Relaxed crystal structures

KLiMnSe2 (I-4m2), relaxed in r2SCAN:
{"group": "I-4m2", "cell": {"a": 4.187, "c": 13.769}, "sites": [["K", "2a", 0, 0, 0], ["Li", "2c", 0, 0.5, 0.25], ["Mn", "2d", 0, 0.5, 0.75], ["Se", "4e", 0, 0, 0.3547]]}

CaMgMnBi2 (P-3m1), relaxed in r2SCAN:
{"group": "P-3m1", "cell": {"a": 4.692, "c": 15.306}, "sites": [["Ca", "2c", 0, 0, 0.2466], ["Mn", "2d", "1/3", "2/3", 0.0593], ["Mg", "2d", "1/3", "2/3", 0.5641], ["Bi", "2d", "1/3", "2/3", 0.8762], ["Bi", "2d", "1/3", "2/3", 0.3694]]}

CaMgMnBi2 (P-3m1), relaxed in HSE06:
{"group": "P-3m1", "cell": {"a": 4.725, "c": 15.28}, "sites": [["Ca", "2c", 0, 0, 0.2479], ["Mn", "2d", "1/3", "2/3", 0.0607], ["Mg", "2d", "1/3", "2/3", 0.5644], ["Bi", "2d", "1/3", "2/3", 0.874], ["Bi", "2d", "1/3", "2/3", 0.3698]]}

BaMgMnBi2 (P-3m1), relaxed in r2SCAN:
{"group": "P-3m1", "cell": {"a": 4.826, "c": 16.514}, "sites": [["Ba", "2c", 0, 0, 0.2469], ["Mn", "2d", "1/3", "2/3", 0.0575], ["Mg", "2d", "1/3", "2/3", 0.561], ["Bi", "2d", "1/3", "2/3", 0.8879], ["Bi", "2d", "1/3", "2/3", 0.3815]]}

BaMgMnBi2 (P3m1), relaxed in r2SCAN:
{"group": "P3m1", "cell": {"a": 4.825, "c": 8.275}, "sites": [["Ba", "1a", 0, 0, 0], ["Mn", "1b", "1/3", "2/3", 0.6213], ["Bi", "1b", "1/3", "2/3", 0.2712], ["Mg", "1c", "2/3", "1/3", 0.383], ["Bi", "1c", "2/3", "1/3", 0.7332]]}

YbMnZnSb2 (P3m1), relaxed in r2SCAN:
{"group": "P3m1", "cell": {"a": 4.458, "c": 7.345}, "sites": [["Yb", "1a", 0, 0, 0], ["Mn", "1b", "1/3", "2/3", 0.6277], ["Sb", "1b", "1/3", "2/3", 0.2538], ["Zn", "1c", "2/3", "1/3", 0.3773], ["Sb", "1c", "2/3", "1/3", 0.7523]]}

CaMnZnSb2 (P-3m1), relaxed in r2SCAN:
{"group": "P-3m1", "cell": {"a": 4.482, "c": 14.918}, "sites": [["Ca", "2c", 0, 0, 0.2519], ["Mn", "2d", "1/3", "2/3", 0.0585], ["Zn", "2d", "1/3", "2/3", 0.5666], ["Sb", "2d", "1/3", "2/3", 0.8763], ["Sb", "2d", "1/3", "2/3", 0.3804]]}

Sr2MnBi2 (P-6m2), relaxed in r2SCAN:
{"group": "P-6m2", "cell": {"a": 4.86, "c": 8.509}, "sites": [["Sr", "2g", 0, 0, 0.2833], ["Bi", "1c", "1/3", "2/3", 0], ["Mn", "1e", "2/3", "1/3", 0], ["Bi", "1f", "2/3", "1/3", 0.5]]}

BaMgMnBi2 (I-4m2), relaxed in r2SCAN:
{"group": "I-4m2", "cell": {"a": 4.579, "c": 14.946}, "sites": [["Ba", "2a", 0, 0, 0], ["Mg", "2c", 0, 0.5, 0.25], ["Mn", "2d", 0, 0.5, 0.75], ["Bi", "4e", 0, 0, 0.3695]]}

BaMgMnBi2 (P4/nmm), relaxed in r2SCAN:
{"group": "P4/nmm", "origin": 2, "cell": {"a": 4.589, "c": 14.876}, "sites": [["Mn", "2a", 0.75, 0.25, 0], ["Mg", "2b", 0.75, 0.25, 0.5], ["Ba", "2c", 0.25, 0.25, 0.756], ["Bi", "2c", 0.25, 0.25, 0.1139], ["Bi", "2c", 0.25, 0.25, 0.3756]]}

BaMgMnBi2 (Pnma), relaxed in r2SCAN:
{"group": "Pnma", "cell": {"a": 11.244, "b": 4.719, "c": 12.131}, "sites": [["Ba", "4c", 0.2574, 0.25, 0.3164], ["Mg", "4c", 0.0476, 0.25, 0.5992], ["Mn", "4c", 0.0762, 0.25, 0.0428], ["Bi", "4c", 0.4742, 0.25, 0.6691], ["Bi", "4c", 0.3268, 0.25, 0.0284]]}

SrMgMnBi2 (P-3m1), relaxed in r2SCAN:
{"group": "P-3m1", "cell": {"a": 4.758, "c": 15.882}, "sites": [["Sr", "2c", 0, 0, 0.2468], ["Mn", "2d", "1/3", "2/3", 0.0586], ["Mg", "2d", "1/3", "2/3", 0.5628], ["Bi", "2d", "1/3", "2/3", 0.8823], ["Bi", "2d", "1/3", "2/3", 0.3758]]}
